Relaxed point defects in MgZn3Se4 (P-43m)

Each is one defect in a periodic cell, named by the atoms that it adds and removes. Nearby atoms may have rearranged, and its site needn't be the most stable one. Unless it was free, the lattice is the bulk crystal's, which may come from another functional.

Sn in place of one Se atom (Mg6Se23SnZn18, charge -2), relaxed in r2SCAN:
48
Lattice="-5.7378 -5.7378 5.7378 -5.7378 5.7378 5.7378 -5.7378 0 -11.4757" pbc="T T T"
Zn -8.56 0.034 -8.65
Se -7.247 1.508 -7.198
Mg -5.708 0.038 -5.829
Zn -8.625 -2.842 -5.69
Mg -11.459 -0.035 -5.724
Zn -8.608 2.858 -5.711
Sn -10.069 -4.315 -4.335
Se -7.118 -1.365 -4.264
Se -9.998 1.451 -4.267
Zn -11.424 -2.846 -2.89
Zn -5.774 -2.839 -2.852
Zn -8.591 -0.012 -2.854
Zn -2.881 -0.003 -2.921
Zn -11.446 2.848 -2.875
Zn -5.7 2.824 -2.902
Zn -14.367 0.036 -2.828
Se -4.242 -1.475 -1.473
Se -12.921 1.504 -1.497
Se -7.174 1.464 -1.454
Se -7.15 -4.251 -1.406
Se -10.007 -1.358 -1.383
Se -9.973 4.192 -1.424
Zn -8.592 -2.827 -0.036
Mg -5.718 -0.018 -0.016
Zn -8.626 2.806 0.025
Mg -11.546 0.044 0.051
Se -9.974 -4.269 1.411
Se -4.242 1.466 1.402
Se -12.903 -1.533 1.502
Se -7.203 -1.438 1.473
Se -10.028 1.464 1.53
Se -7.204 4.223 1.471
Zn -14.379 0.013 2.845
Zn -5.71 2.81 2.842
Zn -5.729 -2.814 2.905
Zn -8.611 -0.006 2.886
Se -7.254 -4.259 4.194
Se -4.238 -1.382 4.205
Se -4.277 4.197 4.218
Se -10.01 -1.478 4.267
Se -7.204 1.454 4.279
Mg -5.828 5.642 5.632
Zn -8.557 -2.84 5.732
Mg -11.476 -0.016 5.761
Zn -8.641 2.819 5.764
Se -7.267 -1.396 7.221
Se -10.062 1.467 7.244
Se -7.243 4.197 7.19

Sn in place of one Se atom (Mg6Se23SnZn18), relaxed in r2SCAN:
48
Lattice="-5.7378 -5.7378 5.7378 -5.7378 5.7378 5.7378 -5.7378 0 -11.4757" pbc="T T T"
Se -7.038 -1.319 -10.086
Se -7.213 1.435 -7.152
Zn -8.935 -3.194 -6.363
Mg -5.941 -0.216 -5.664
Mg -11.452 -0.032 -5.738
Zn -8.573 2.85 -5.7
Se -4.392 1.319 -4.267
Se -9.972 1.428 -4.28
Se -7.544 -1.794 -4.162
Sn -9.647 -3.963 -4.043
Zn -11.372 2.931 -2.959
Zn -2.904 -0.047 -2.876
Zn -11.536 -2.805 -2.796
Zn -8.7 -0.071 -2.763
Zn -5.735 2.779 -2.839
Zn -5.811 -2.906 -2.714
Se -12.816 1.449 -1.644
Se -15.667 -1.472 -1.485
Se -4.285 -1.46 -1.418
Se -7.251 1.422 -1.443
Se -10.015 4.243 -1.393
Se -10.122 -1.402 -1.286
Se -7.152 -4.299 -1.223
Mg -5.773 -0.004 0.038
Zn -8.74 -2.92 0.057
Mg -11.587 0.079 0.138
Zn -8.634 2.821 0.051
Se -7.329 -1.441 1.447
Se -4.27 1.497 1.438
Se -7.203 4.225 1.512
Se -12.923 -1.544 1.553
Se -10.065 1.513 1.566
Zn -5.811 -2.809 2.753
Zn -2.793 0.074 2.772
Zn -8.646 0.03 2.912
Zn -5.715 2.855 2.901
Zn -14.213 -0.052 3.02
Se -4.313 -1.358 4.059
Se -7.231 -4.232 4.178
Se -10.029 -1.489 4.265
Se -7.187 1.469 4.298
Mg -5.61 -5.577 5.539
Zn -8.612 -2.869 5.699
Zn -8.522 2.938 5.746
Mg -11.391 -0.053 5.859
Se -7.234 -1.48 7.163
Se -9.952 1.54 7.22
Zn -8.571 -0.011 8.534

Sn in place of one Se atom (Mg6Se23SnZn18, charge +2), loosely relaxed in r2SCAN:
48
Lattice="-5.7378 -5.7378 5.7378 -5.7378 5.7378 5.7378 -5.7378 0 -11.4757" pbc="T T T"
Se -6.945 -1.238 -9.867
Zn -8.617 0.058 -8.519
Se -7.255 1.477 -7.086
Zn -8.254 -2.496 -6.007
Mg -5.693 0.038 -5.656
Mg -11.461 0.068 -5.643
Zn -8.6 2.904 -5.621
Se -7.171 -1.438 -4.182
Se -9.975 1.496 -4.198
Sn -10.733 -4.938 -4.097
Zn -11.756 -2.808 -2.943
Zn -2.844 0.187 -2.923
Zn -8.619 0.024 -2.793
Zn -5.689 2.859 -2.786
Zn -11.336 2.867 -2.749
Se -10.058 -1.537 -1.575
Se -7.259 -4.294 -1.548
Se -4.182 -1.408 -1.466
Se -12.914 1.484 -1.441
Se -7.179 1.476 -1.407
Se -15.739 -1.398 -1.346
Se -9.934 4.258 -1.314
Zn -8.603 -2.843 -0.079
Mg -11.391 -0.025 -0.004
Mg -5.734 -0.014 0.039
Zn -8.517 2.858 0.127
Se -4.193 1.441 1.446
Se -9.971 -4.187 1.473
Se -12.801 -1.532 1.465
Se -7.223 -1.471 1.478
Se -9.958 1.458 1.503
Se -7.121 4.316 1.599
Zn -14.308 -0.205 2.764
Zn -5.503 2.867 2.822
Zn -5.786 -2.839 2.89
Zn -8.587 -0.002 2.893
Zn -11.436 2.811 2.883
Se -9.984 -1.432 4.311
Se -4.307 -1.435 4.305
Se -7.118 1.568 4.288
Se -7.116 -4.266 4.391
Mg -6.774 4.685 4.745
Zn -8.799 2.676 5.646
Mg -11.519 0.033 5.712
Zn -8.596 -2.819 5.75
Se -7.338 -1.313 7.209
Se -10.066 1.505 7.257
Zn -8.681 0.075 8.676

Sn in place of one Se atom (Mg6Se23SnZn18, charge +4), relaxed in r2SCAN:
48
Lattice="-5.7378 -5.7378 5.7378 -5.7378 5.7378 5.7378 -5.7378 0 -11.4757" pbc="T T T"
Se -7.203 -1.464 -9.91
Sn -5.372 0.431 -9.295
Se -7.178 1.43 -7.266
Zn -8.266 -2.535 -6.067
Mg -11.497 0.05 -5.71
Mg -5.712 0.025 -5.634
Zn -8.702 2.97 -5.64
Se -9.954 1.446 -4.286
Se -7.192 -1.473 -4.233
Zn -8.568 0.044 -2.861
Zn -2.856 0.19 -2.91
Zn -11.419 2.72 -2.881
Zn -11.828 -2.356 -2.521
Se -10.036 4.376 -1.579
Se -9.928 -1.452 -1.468
Se -4.2 -1.381 -1.489
Se -12.902 1.434 -1.461
Se -7.185 1.534 -1.489
Se -7.13 -4.206 -1.448
Se -15.729 -1.412 -1.416
Zn -8.57 -2.865 0.041
Mg -5.779 -0.008 -0.023
Mg -11.344 0.069 0.022
Zn -8.38 2.783 0.191
Se -12.828 -1.489 1.395
Se -4.262 1.461 1.385
Se -9.996 -4.208 1.456
Se -7.203 -1.451 1.483
Se -9.942 1.526 1.5
Se -7.135 4.356 1.553
Zn -5.557 2.867 2.792
Zn -5.784 -2.853 2.874
Zn -11.384 -2.838 2.907
Zn -8.555 0.031 2.875
Zn -3.067 0.023 2.868
Zn -11.389 2.901 2.862
Zn -13.803 -0.321 3.189
Se -4.326 -1.458 4.303
Se -9.958 -1.412 4.274
Se -7.134 1.581 4.261
Se -7.129 -4.268 4.356
Mg -6.719 4.743 4.786
Zn -8.83 2.68 5.593
Zn -8.62 -2.875 5.695
Mg -11.406 0.033 5.769
Se -7.285 -1.402 7.179
Se -10.017 1.521 7.271
Zn -8.648 0.05 8.611

Sn in place of one Se atom (Mg6Se23SnZn18, charge +3, atomic moments summing to 0.5 μB), loosely relaxed in r2SCAN:
48
Lattice="-5.7378 -5.7378 5.7378 -5.7378 5.7378 5.7378 -5.7378 0 -11.4757" pbc="T T T"
Se -7.046 -1.272 -9.982
Zn -8.618 0.037 -8.528
Se -10.029 -1.431 -7.135
Se -7.274 1.471 -7.091
Se -10.035 4.31 -7.126
Zn -8.245 -2.54 -6
Mg -5.719 0.073 -5.651
Mg -11.468 0.075 -5.635
Zn -8.645 2.897 -5.648
Sn -11.067 -4.816 -4.838
Se -7.163 -1.451 -4.184
Se -9.971 1.497 -4.197
Zn -2.966 0.056 -2.973
Zn -11.361 2.923 -2.852
Zn -11.705 -2.858 -2.824
Zn -14.361 0.031 -2.774
Zn -8.611 0.016 -2.804
Se -10.027 -1.55 -1.546
Se -12.868 1.507 -1.487
Se -7.152 -4.215 -1.412
Se -4.189 -1.44 -1.428
Se -7.193 1.493 -1.424
Se -9.977 4.318 -1.368
Zn -8.601 -2.8 0.008
Mg -11.387 0.004 -0.025
Mg -5.762 -0.008 0.03
Zn -8.559 2.862 0.081
Se -4.186 1.41 1.419
Se -9.989 -4.166 1.506
Se -7.199 -1.462 1.536
Se -12.884 -1.448 1.455
Se -9.955 1.465 1.493
Se -7.129 4.299 1.592
Zn -5.483 2.798 2.805
Zn -11.47 -2.831 2.944
Zn -5.744 -2.827 2.936
Zn -8.576 0.038 2.908
Zn -11.403 2.833 2.862
Zn -13.953 -0.304 3.224
Se -9.985 -1.414 4.308
Se -7.142 1.587 4.317
Se -7.09 -4.279 4.462
Mg -6.879 4.521 4.555
Zn -8.626 -2.787 5.775
Mg -11.422 0.047 5.811
Zn -8.725 2.747 5.802
Se -7.272 -1.376 7.238
Se -10.009 1.508 7.338

Sn in place of one Se atom (Mg12Se47SnZn36, charge -1, atomic moments summing to 0.5 μB), relaxed in r2SCAN:
96
Lattice="5.7378 11.4757 5.7378 5.7378 5.7378 -11.4757 -5.7378 11.4757 -5.7378" pbc="T T T"
Zn 2.83 17.086 -14.372
Se 4.243 24.41 -12.968
Se 4.264 12.902 -12.947
Se 1.457 15.648 -12.9
Se 4.267 18.66 -12.941
Mg 5.727 11.416 -11.483
Zn 2.871 14.294 -11.471
Mg -0.01 17.221 -11.548
Zn 2.842 20.083 -11.535
Se -1.477 15.758 -10.064
Se 4.153 10.068 -10.013
Se 1.445 12.937 -10.037
Se 7.183 12.928 -10.028
Se 4.26 15.729 -10.02
Se 1.447 18.681 -10.043
Se 4.239 21.479 -10.033
Zn 0.006 14.366 -8.682
Zn 5.581 8.577 -8.644
Zn 8.583 11.435 -8.627
Zn 2.798 11.498 -8.604
Zn 5.72 14.326 -8.62
Zn 2.854 17.215 -8.645
Zn 8.585 17.219 -8.627
Zn 5.713 20.085 -8.636
Zn 2.85 22.945 -8.63
Zn 8.582 22.952 -8.628
Zn 5.723 25.807 -8.61
Se -1.417 12.95 -7.324
Se 4.148 7.213 -7.153
Se 1.408 10.02 -7.211
Se 7.154 10.024 -7.211
Se 4.235 12.948 -7.213
Se 7.191 15.735 -7.226
Se 1.458 15.752 -7.243
Se 4.258 18.675 -7.235
Se 9.972 18.698 -7.24
Se 1.448 21.479 -7.231
Se 7.172 21.479 -7.24
Se 4.233 24.406 -7.223
Zn -2.906 14.316 -5.891
Zn 2.83 14.345 -5.753
Mg 11.387 17.14 -5.823
Mg -0.01 17.215 -5.761
Mg 5.717 17.202 -5.761
Zn 2.854 20.077 -5.771
Zn 8.58 20.096 -5.751
Mg 5.717 22.947 -5.762
Zn 2.791 8.629 -5.728
Mg -0.076 11.482 -5.743
Mg 5.713 11.477 -5.747
Zn 8.587 14.33 -5.748
Se 1.435 7.2 -4.291
Se -1.431 9.914 -4.275
Se 4.231 10.014 -4.278
Se 1.429 12.943 -4.288
Se 7.175 12.945 -4.277
Se 4.243 15.741 -4.288
Se 9.965 15.724 -4.262
Se -1.474 15.764 -4.318
Se 1.459 18.683 -4.299
Se 7.181 18.673 -4.299
Se 4.25 21.466 -4.307
Sn -4.228 13.003 -4.227
Zn 2.867 5.76 -2.937
Zn 0.001 8.559 -2.866
Zn 5.721 8.607 -2.905
Zn 2.829 11.478 -2.882
Zn -0.065 14.343 -2.892
Zn 5.703 14.339 -2.881
Zn 2.843 17.207 -2.886
Zn 8.578 17.218 -2.869
Zn -0.011 20.067 -2.886
Zn 5.721 20.079 -2.894
Zn 2.867 22.955 -2.895
Se 1.46 4.33 -1.581
Se 4.261 7.21 -1.501
Se 1.455 9.992 -1.476
Se 4.24 12.937 -1.478
Se 1.44 15.74 -1.498
Se 7.166 15.729 -1.486
Se 4.25 18.668 -1.501
Se 1.473 21.463 -1.508
Zn 2.854 8.588 -0.015
Mg -0.017 11.474 -0.015
Mg 5.714 11.464 -0.018
Zn 2.838 14.348 -0.023
Zn 8.578 14.342 -0.013
Mg -0.027 17.202 -0.026
Mg 5.712 17.209 -0.018
Zn 2.864 20.071 -0.012
Se 7.175 12.935 1.447
Se 4.234 15.741 1.437
Se 1.44 18.672 1.441
Se 4.249 9.997 1.456
Se 1.449 12.941 1.45
Zn 5.723 14.359 2.845

Sn in place of one Se atom (Mg12Se47SnZn36, charge +1, atomic moments summing to 0.6 μB), relaxed in r2SCAN:
96
Lattice="5.7378 11.4757 5.7378 5.7378 5.7378 -11.4757 -5.7378 11.4757 -5.7378" pbc="T T T"
Sn 1.668 19.092 -15.321
Zn -0.016 14.34 -14.315
Se 4.241 12.927 -12.925
Se 1.475 15.762 -12.943
Se 4.265 24.416 -12.934
Mg 5.729 11.469 -11.458
Zn 2.862 14.342 -11.467
Mg -0.008 17.222 -11.483
Zn 2.921 20.032 -11.512
Se 4.042 10.131 -10.076
Se 1.405 12.997 -10.02
Se 4.293 15.722 -10.011
Se -1.498 15.761 -10.021
Se 1.486 18.676 -10.041
Se 7.225 18.697 -9.97
Se 4.234 21.487 -10.045
Se 7.173 24.437 -9.991
Zn 5.042 8.322 -8.906
Zn -2.924 11.511 -8.568
Zn 2.743 11.558 -8.566
Zn 5.75 14.318 -8.611
Zn 0.001 14.413 -8.615
Zn 2.897 17.212 -8.638
Zn 8.594 17.204 -8.592
Zn 0.021 20.078 -8.636
Zn 5.69 20.087 -8.63
Zn 2.843 22.958 -8.636
Zn 8.569 22.956 -8.599
Se 7.277 9.696 -7.533
Se 1.415 10.022 -7.19
Se 4.295 12.902 -7.221
Se -1.437 12.956 -7.219
Se 1.517 15.749 -7.22
Se 7.197 15.735 -7.197
Se 4.246 18.701 -7.208
Se 9.943 18.747 -7.191
Se 1.464 21.49 -7.22
Se 7.1 21.528 -7.234
Se 4.217 24.433 -7.217
Se 4.052 7.124 -7.104
Mg 5.786 11.286 -5.933
Zn -2.634 14.515 -5.818
Mg 5.712 17.215 -5.756
Mg 0.137 17.308 -5.769
Zn 8.452 20.122 -5.78
Zn -2.918 8.636 -5.7
Zn 2.752 8.632 -5.671
Mg -0.008 11.498 -5.707
Zn 2.909 14.336 -5.746
Zn 8.571 14.309 -5.736
Mg 11.237 17.239 -5.678
Zn 2.873 20.131 -5.73
Mg 5.671 22.983 -5.72
Se 7.149 12.838 -4.373
Se -1.434 9.983 -4.255
Se 4.3 9.981 -4.328
Se 1.513 12.933 -4.284
Se 4.265 15.748 -4.272
Se -1.278 15.829 -4.272
Se 7.144 18.692 -4.261
Se 1.418 7.17 -4.242
Se 9.915 15.715 -4.199
Se 1.502 18.765 -4.208
Se 4.228 21.529 -4.224
Zn -0.009 2.887 -2.855
Zn 2.873 5.759 -2.863
Zn 2.905 11.444 -2.901
Zn 0.114 14.349 -2.859
Zn 5.705 14.261 -2.936
Zn -2.8 17.201 -2.918
Zn 2.893 17.241 -2.855
Zn 5.686 20.103 -2.851
Zn -0.006 8.566 -2.831
Zn 8.442 17.158 -2.828
Zn -0.007 20.134 -2.811
Zn -2.642 11.404 -2.718
Se 4.306 7.207 -1.482
Se 1.519 9.961 -1.491
Se 4.26 12.912 -1.477
Se 7.095 15.669 -1.466
Se 1.48 4.277 -1.443
Se -1.281 12.933 -1.386
Se 1.515 15.769 -1.445
Se 4.238 18.727 -1.427
Se 1.408 21.602 -1.335
Zn 2.904 8.585 0.005
Mg 5.732 11.462 0.003
Zn 2.883 14.326 0.004
Zn 8.564 14.345 0.005
Mg 0.003 17.213 0.002
Mg 5.683 17.199 0.006
Mg 0.123 11.403 0.058
Se 1.493 7.182 1.469
Se 4.271 10.01 1.493
Se 7.171 12.949 1.488
Se 4.243 15.745 1.501

P in place of one Se atom (Mg6PSe23Zn18, charge +1), relaxed in r2SCAN:
48
Lattice="-5.7378 -5.7378 5.7378 -5.7378 5.7378 5.7378 -5.7378 0 -11.4757" pbc="T T T"
Se -6.547 -0.813 -9.681
Zn -8.521 0.196 -8.511
Se -7.307 1.545 -6.926
Zn -8.378 -2.614 -6.075
Mg -11.438 -0.024 -5.69
Mg -5.792 -0.023 -5.62
Zn -8.675 2.98 -5.556
Se -12.88 -1.551 -4.283
Se -7.341 -1.538 -4.224
Se -10.075 1.511 -4.199
P -10.586 -4.841 -3.89
Zn -2.886 -0.015 -2.95
Zn -11.561 -3.048 -2.77
Zn -8.713 -0.003 -2.815
Zn -5.772 2.891 -2.844
Zn -11.324 2.959 -2.7
Se -4.32 -1.483 -1.56
Se -7.294 -4.296 -1.463
Se -10.104 -1.515 -1.479
Se -7.207 1.416 -1.475
Se -12.939 1.462 -1.548
Se -9.951 4.181 -1.15
Zn -8.675 -2.877 -0.025
Mg -11.536 -0.036 0.027
Mg -5.719 -0.018 -0.012
Zn -8.53 2.714 0.128
Se -7.242 -1.463 1.394
Se -4.217 1.44 1.433
Se -10.048 -4.245 1.494
Se -10.034 1.383 1.517
Se -7.177 4.226 1.505
Se -13.004 -1.395 1.594
Zn -5.768 -2.83 2.74
Zn -11.56 2.77 2.839
Zn -5.669 2.848 2.824
Zn -8.616 -0.086 2.87
Zn -14.539 -0.071 3.01
Se -7.256 -4.2 4.128
Se -4.273 -1.419 4.149
Se -7.128 1.4 4.218
Se -10.019 -1.475 4.305
Zn -8.89 2.533 5.316
Zn -8.588 -2.862 5.724
Mg -11.537 -0.017 5.727
Se -9.976 1.47 7.164
Zn -8.548 -0.071 8.495
Se -9.931 -1.501 9.932
Mg -11.29 0.22 11.076

P in place of one Se atom (Mg6PSe23Zn18, charge +3), relaxed in r2SCAN:
48
Lattice="-5.7378 -5.7378 5.7378 -5.7378 5.7378 5.7378 -5.7378 0 -11.4757" pbc="T T T"
Se -6.828 -0.897 -9.715
Se -7.493 1.493 -6.894
Zn -8.332 -2.506 -6.115
Mg -11.498 -0.045 -5.674
Zn -8.791 2.982 -5.561
Mg -5.897 0.143 -5.501
Se -12.83 -1.647 -4.22
Se -7.313 -1.517 -4.222
Se -10.118 1.504 -4.188
P -10.739 -5.327 -3.302
Zn -2.844 0.019 -2.886
Zn -8.735 -0.023 -2.844
Zn -11.461 2.863 -2.778
Zn -11.65 -3.138 -2.596
Se -10.163 4.669 -1.551
Se -7.203 -4.228 -1.495
Se -10.069 -1.589 -1.522
Se -4.274 -1.453 -1.545
Se -12.964 1.463 -1.5
Se -7.229 1.461 -1.541
Mg -11.437 -0.025 -0.074
Mg -5.741 -0.005 -0.055
Zn -8.645 -2.864 -0.014
Zn -8.275 2.578 0.28
Se -12.852 -1.517 1.423
Se -7.214 -1.467 1.376
Se -10.024 1.452 1.439
Se -4.292 1.503 1.387
Se -9.974 -4.237 1.514
Se -7.174 4.312 1.47
Zn -5.762 -2.856 2.736
Zn -13.998 -0.083 2.839
Zn -8.574 -0.049 2.816
Zn -11.475 2.863 2.82
Zn -5.696 2.894 2.82
Zn -11.397 -2.848 2.92
Zn -3.031 0.226 2.989
Se -7.196 -4.192 4.197
Se -4.343 -1.447 4.185
Se -7.122 1.422 4.2
Se -9.963 -1.43 4.276
Zn -8.893 2.521 5.314
Zn -8.581 -2.838 5.725
Mg -11.458 0.018 5.707
Se -9.935 1.473 7.183
Zn -8.513 -0.081 8.482
Se -9.932 -1.468 9.93
Mg -11.455 -0.005 11.141

P in place of one Se atom (Mg6PSe23Zn18, charge +2, atomic moments summing to 0.5 μB), relaxed in r2SCAN:
48
Lattice="-5.7378 -5.7378 5.7378 -5.7378 5.7378 5.7378 -5.7378 0 -11.4757" pbc="T T T"
Se -6.567 -0.823 -9.586
Zn -8.631 0.251 -8.489
Se -7.294 1.526 -6.937
Zn -8.31 -2.543 -6.122
Mg -11.444 -0.015 -5.708
Mg -5.763 -0.02 -5.59
Zn -8.649 2.977 -5.564
Se -7.317 -1.531 -4.227
Se -10.037 1.489 -4.229
P -10.681 -4.935 -3.682
Zn -2.878 -0.009 -2.936
Zn -11.652 -2.95 -2.788
Zn -8.689 -0.008 -2.814
Zn -5.748 2.863 -2.835
Zn -11.262 2.857 -2.682
Se -4.319 -1.472 -1.561
Se -7.287 -4.285 -1.499
Se -15.652 -1.481 -1.518
Se -10.098 -1.533 -1.509
Se -7.206 1.421 -1.474
Se -12.934 1.46 -1.549
Se -9.94 4.181 -1.166
Zn -8.66 -2.881 -0.04
Mg -11.504 -0.03 0.011
Mg -5.729 -0.023 -0.012
Zn -8.498 2.731 0.137
Se -7.24 -1.475 1.389
Se -4.246 1.475 1.422
Se -10.017 -4.239 1.493
Se -10.013 1.391 1.496
Se -7.17 4.251 1.513
Se -12.964 -1.414 1.57
Zn -5.768 -2.841 2.728
Zn -11.525 2.777 2.818
Zn -5.682 2.874 2.838
Zn -8.606 -0.086 2.852
Zn -14.439 -0.133 3.001
Se -4.282 -1.427 4.146
Se -7.251 -4.182 4.162
Se -7.131 1.409 4.209
Se -10.028 -1.457 4.283
Zn -8.915 2.521 5.289
Zn -8.625 -2.833 5.708
Mg -11.545 -0.01 5.712
Se -9.988 1.474 7.15
Se -7.179 -1.518 7.174
Zn -8.572 -0.031 8.491
Mg -11.447 0.071 11.09

P in place of one Se atom (Mg12PSe47Zn36, charge -1), relaxed in r2SCAN:
96
Lattice="5.7378 11.4757 5.7378 5.7378 5.7378 -11.4757 -5.7378 11.4757 -5.7378" pbc="T T T"
Zn 2.755 17.332 -14.456
Zn 0.009 14.37 -14.333
Se 1.488 15.756 -12.951
Zn 2.895 8.625 -11.464
Mg 0.007 11.481 -11.47
Zn -2.866 14.341 -11.47
Zn 2.857 14.349 -11.492
Mg 0.003 17.215 -11.502
Zn 2.874 20.094 -11.507
Se 4.278 10.007 -9.985
Se 1.473 12.952 -10.005
Se 4.267 15.743 -10.011
Se -1.461 15.752 -10.014
Se 1.472 18.689 -10.018
Se 4.271 21.489 -10.007
Zn 5.852 8.503 -8.712
Zn 2.897 5.747 -8.59
Zn 0.006 8.603 -8.605
Zn -2.852 11.485 -8.579
Zn 2.87 11.464 -8.617
Zn -0.014 14.334 -8.604
Zn 5.731 14.339 -8.611
Zn 2.865 17.216 -8.618
Zn 5.739 20.09 -8.61
Zn 2.873 22.955 -8.611
Se 4.279 7.227 -7.207
Se 1.462 10.015 -7.199
Se 7.197 10.017 -7.203
Se 4.261 12.945 -7.203
Se -1.469 12.965 -7.196
Se 1.471 15.747 -7.215
Se 7.204 15.743 -7.211
Se 4.275 18.683 -7.208
Se 1.472 21.486 -7.206
Se 7.207 21.485 -7.204
Se 4.272 24.421 -7.205
Zn 2.872 8.596 -5.752
Mg 0.006 5.744 -5.732
Zn -2.856 8.634 -5.727
Mg -5.692 11.521 -5.693
Mg -0.026 11.477 -5.734
Mg 5.74 11.47 -5.742
Zn 2.861 14.343 -5.736
Zn 8.612 14.351 -5.733
Mg -0.003 17.208 -5.736
Mg 5.747 17.218 -5.733
Zn 2.875 20.082 -5.736
Zn -2.971 14.243 -5.621
Se 1.472 7.215 -4.265
Se 4.261 10.009 -4.267
P -4.29 12.934 -4.292
Se 7.202 12.947 -4.268
Se 1.458 12.951 -4.266
Se 4.271 15.749 -4.266
Se 10.003 15.744 -4.269
Se -1.463 15.756 -4.277
Se 1.471 18.684 -4.274
Se 7.218 18.685 -4.267
Se 4.274 21.484 -4.268
Se -1.475 10.019 -4.249
Zn -2.868 5.739 -2.869
Zn 2.859 5.726 -2.868
Zn -0.017 8.612 -2.881
Zn 5.74 8.605 -2.877
Zn 2.858 11.478 -2.872
Zn 5.74 14.344 -2.864
Zn -0.031 14.355 -2.862
Zn -2.865 17.19 -2.864
Zn 2.866 17.218 -2.864
Zn 0.006 20.088 -2.864
Zn 0.014 2.888 -2.843
Se 1.492 4.27 -1.459
Se -1.462 7.199 -1.462
Se 4.273 7.207 -1.477
Se 1.465 10.005 -1.471
Se -1.467 12.94 -1.466
Se 4.269 12.945 -1.463
Se 7.208 15.746 -1.465
Se 1.469 15.751 -1.466
Se -1.469 18.687 -1.47
Se 4.272 18.683 -1.465
Se 1.47 21.481 -1.473
Mg 0.003 5.713 0.002
Zn 2.864 8.602 -0.007
Mg -0.008 11.486 -0.008
Mg 5.744 11.48 0.009
Zn 2.868 14.353 0.002
Mg 0.004 17.225 0.003
Se 1.469 7.205 1.468
Se 4.266 10.005 1.466
Se 1.469 12.946 1.468
Se 7.21 12.947 1.479
Se 4.273 15.748 1.47
Se 1.472 18.692 1.472
Zn 2.877 11.481 2.876
Se 4.269 12.948 4.268

P in place of one Se atom (Mg12PSe47Zn36, atomic moments summing to 0.5 μB), relaxed in r2SCAN:
96
Lattice="5.7378 11.4757 5.7378 5.7378 5.7378 -11.4757 -5.7378 11.4757 -5.7378" pbc="T T T"
Se 1.47 15.722 -12.951
Mg 5.746 5.77 -11.464
Zn 2.861 14.325 -11.483
Mg -0.007 17.199 -11.5
Zn 2.86 20.063 -11.495
Se 4.246 9.999 -10.005
Se 1.457 12.933 -10.017
Se -1.474 15.738 -10.023
Se 4.257 15.73 -10.014
Se 1.454 18.669 -10.02
Se 4.254 21.466 -10.022
Zn 5.732 8.508 -8.69
Zn 2.85 11.464 -8.613
Zn -0.009 14.339 -8.623
Zn 5.726 14.33 -8.617
Zn 2.858 17.203 -8.618
Zn 8.602 17.207 -8.609
Zn 5.724 20.07 -8.615
Zn 2.859 22.939 -8.619
Zn 8.597 22.945 -8.614
Zn 5.733 25.805 -8.599
Se 4.245 7.202 -7.207
Se 1.451 10 -7.211
Se 7.19 9.966 -7.245
Se -1.47 12.94 -7.23
Se 4.257 12.933 -7.214
Se 1.458 15.737 -7.217
Se 7.199 15.738 -7.217
Se 4.255 18.673 -7.213
Se 1.458 21.474 -7.218
Se 7.189 21.476 -7.222
Se 4.253 24.406 -7.214
Mg 5.733 11.452 -5.763
Zn 2.852 8.601 -5.745
Mg -0.025 11.462 -5.744
Zn -2.952 14.247 -5.742
Zn 2.858 14.337 -5.746
Zn 8.603 14.351 -5.748
Mg -0.024 17.191 -5.743
Mg 5.727 17.205 -5.747
Zn 2.854 20.074 -5.746
Zn 8.587 20.091 -5.741
Mg 5.725 22.94 -5.745
Se 1.457 7.195 -4.28
Se -1.475 9.984 -4.267
Se 4.259 9.999 -4.28
Se 1.456 12.931 -4.283
Se 7.202 12.937 -4.29
Se -1.506 15.706 -4.287
Se 4.256 15.737 -4.279
Se 10.018 15.759 -4.262
Se 1.447 18.675 -4.271
Se 7.193 18.675 -4.281
Se 4.256 21.467 -4.28
P -4.193 13.011 -4.194
Zn 2.862 5.727 -2.886
Zn -0.008 8.586 -2.876
Zn 5.729 8.599 -2.88
Zn -2.948 11.485 -2.947
Zn 2.857 11.465 -2.879
Zn -0.02 14.324 -2.878
Zn 5.728 14.336 -2.882
Zn 2.855 17.201 -2.876
Zn 8.588 17.213 -2.866
Zn -0.012 20.09 -2.87
Zn 5.729 20.075 -2.875
Zn 2.87 22.951 -2.885
Se 1.47 4.26 -1.492
Se -1.472 7.185 -1.471
Se 4.261 7.196 -1.481
Se 1.462 9.992 -1.481
Se -1.488 12.917 -1.488
Se 4.261 12.934 -1.482
Se 1.452 15.728 -1.483
Se 7.194 15.729 -1.48
Se -1.48 18.676 -1.478
Se 4.26 18.668 -1.482
Se 1.474 21.499 -1.455
Mg -0.008 5.706 -0.008
Zn 2.859 8.593 -0.012
Mg -0.013 11.459 -0.013
Mg 5.728 11.467 -0.01
Zn 2.859 14.332 -0.013
Zn 8.597 14.338 -0.006
Mg -0.009 17.2 -0.009
Mg 5.728 17.202 -0.01
Zn 2.875 20.069 -0.003
Se 1.456 7.195 1.456
Se 4.257 10.001 1.463
Se 1.459 12.933 1.46
Se 7.193 12.937 1.457
Se 4.252 15.739 1.453
Se 1.457 18.673 1.458
Zn 2.859 5.722 2.858
Zn 5.733 14.353 2.85
Se 4.272 12.955 4.274
